Relaxed point defects in Hf2CGe (P63/mmc)

Each is one defect in a periodic cell, named by the atoms that it adds and removes. Nearby atoms may have rearranged, and its site needn't be the most stable one. Unless it was free, the lattice is the bulk crystal's, which may come from another functional.

One interstitial He atom (C14Ge14HeHf28), relaxed in r2SCAN with the lattice free:
57
Lattice="8.2622 -2.8548 0.0011 1.6473 -8.5793 -0.0062 -0.0055 -0.0108 -13.5141" pbc="T T T"
C 1.634 -2.89 -13.482
C 4.94 -2.882 -13.502
Hf 8.232 -10.516 -12.261
Hf 3.283 -7.657 -12.281
Hf 6.592 -7.658 -12.28
Hf 1.64 -4.805 -12.281
Hf 4.937 -4.802 -12.276
Hf 8.236 -4.793 -12.263
Hf 3.288 -1.932 -12.256
Ge 6.593 -9.554 -10.154
Ge 1.627 -6.695 -10.158
Ge 4.935 -6.721 -10.154
Ge 8.251 -6.705 -10.155
Ge 3.289 -3.865 -10.153
Ge 1.631 -0.964 -10.152
Ge 6.577 -3.862 -10.148
Hf 8.239 -10.515 -8.044
Hf 3.287 -7.663 -8.032
Hf 6.589 -7.657 -8.028
Hf 1.637 -4.807 -8.033
Hf 4.937 -4.803 -8.03
Hf 8.234 -4.79 -8.041
Hf 3.29 -1.939 -8.047
C 4.932 -8.62 -6.788
C 8.249 -8.612 -6.785
C 3.287 -5.759 -6.784
C 6.578 -5.746 -6.786
C 1.634 -2.901 -6.829
C 4.941 -2.886 -6.799
C 8.248 -2.887 -6.776
Hf 1.63 -6.729 -5.553
Hf 8.224 -6.69 -5.558
Hf 1.642 -1.043 -5.55
Hf 6.599 -9.558 -5.543
Hf 4.916 -6.714 -5.517
Hf 3.304 -3.846 -5.55
Hf 6.57 -3.841 -5.531
Ge 8.352 -10.413 -3.403
Ge 3.366 -7.939 -3.424
Ge 6.587 -7.588 -3.4
Ge 4.912 -4.838 -3.398
Ge 8.118 -4.649 -3.395
Ge 1.606 -3.759 -3.417
Ge 3.508 -1.916 -3.402
He 2.353 -5.854 -2.853
Hf 6.611 -9.545 -1.259
Hf 4.948 -6.707 -1.269
Hf 6.581 -3.823 -1.254
Hf 1.618 -6.729 -1.241
Hf 8.243 -6.677 -1.242
Hf 3.313 -3.798 -1.231
Hf 1.646 -1.007 -1.244
C 4.938 -8.603 -0.01
C 8.257 -8.6 -0.006
C 3.295 -5.741 -0.035
C 6.588 -5.734 -0.006
C 8.251 -2.879 -0.004
